Relaxed structures: Ba on Ga2AsSb(110)

The contact is strained to fit the semiconductor's face, in one or more orientations, and the learned potential PET-MAD chose the terminations. DFT then relaxed each cell, with the semiconductor's middle held.

A periodic cell with two interfaces (As20Ba21Ga33Sb18), relaxed in r2SCAN:
92
Lattice="4.1757 5.9053 0 -8.3514 5.9053 0 -1.9997 0.9294 39.7865" pbc="T T T"
Sb -2.088 1.476 1.044
Ga -4.176 5.803 1.044
Ga 0 5.803 1.044
Sb -6.264 7.381 1.044
Sb -2.088 7.381 1.044
Ga -4.176 11.708 1.044
Ga -2.088 3.055 3.132
As -4.176 4.429 3.132
As 0 4.429 3.132
Ga -6.264 8.96 3.132
Ga -2.088 8.96 3.132
As -4.176 10.334 3.132
Sb -2.088 1.476 5.22
Ga -4.176 5.803 5.22
Ga 0 5.803 5.22
Sb -6.264 7.381 5.22
Sb -2.088 7.381 5.22
Ga -4.176 11.708 5.22
As -4.165 10.317 7.192
As -0.016 4.435 7.3
As -4.174 4.47 7.295
Ga -2.046 8.953 7.348
Ga -2.137 3.022 7.397
Ga -6.259 8.905 7.392
Ga -0.029 1.144 7.968
Ga -4.076 5.631 9.508
Ga -0.112 5.672 9.464
Sb -6.101 7.438 9.713
Sb -2.083 7.568 9.673
Sb -2.237 1.624 9.806
Ba -4.042 10.425 10.259
Ga -2.102 4.568 10.962
Ba 0.051 2.231 12.267
Ba -4.565 3.107 12.471
Ba -4.202 7.199 12.72
Ba 0.563 5.672 12.836
Ga -4.641 11.106 13.553
As -6.371 5.205 14.184
As -1.891 1.935 14.718
As -5.993 9.419 14.724
As -1.762 6.84 14.836
Ba -3.374 4.396 16.024
Ba -7.612 7.298 16.357
Ba -3.299 9.038 16.419
Ba 0.705 5.806 16.55
Ba -1.598 2.539 19.945
Ba -5.858 9.951 19.985
Ba -1.495 6.815 20.834
Ba -6.395 5.848 21.323
Ba -3.631 4.029 23.79
Ba 2.373 6.089 24.117
Ba -3.853 8.505 24.08
Sb -1.11 6.516 24.278
Ba -7.856 8.873 24.304
Sb -6.342 5.726 24.882
As -5.709 9.709 26.413
Sb -2.224 2.687 26.469
Ba -1.344 9.231 27.53
Ba 0.069 5.414 27.552
Ba -8.394 6.328 27.984
Ba -4.495 7.128 28.135
Ga -2.163 2.89 29.122
Ga -4 9.689 30.076
As -6.117 5.378 30.323
As -1.974 5.77 30.344
As -6.278 11.197 30.291
Ga -0.151 3.966 30.502
Ga -3.904 4.141 30.462
Ga 2.135 6.607 32.419
Sb -4.087 8.394 32.418
Sb -4.025 2.451 32.485
Ga -6.105 6.722 32.463
Sb -8.293 8.214 32.508
Ga -1.994 6.852 32.573
Ga -4.088 3.984 34.567
Ga 0.088 3.984 34.567
As -6.175 5.359 34.567
As -2 5.359 34.567
Ga -4.088 9.89 34.567
As -6.175 11.264 34.567
Ga -6.175 6.732 36.655
Ga -2 6.732 36.655
Ga 2.176 6.732 36.655
Sb -8.263 8.311 36.655
Sb -4.088 8.311 36.655
Sb 0.088 8.311 36.655
Ga -4.088 3.984 38.743
Ga 0.088 3.984 38.743
As -6.175 5.359 38.743
As -2 5.359 38.743
Ga -4.088 9.89 38.743
As -6.175 11.264 38.743
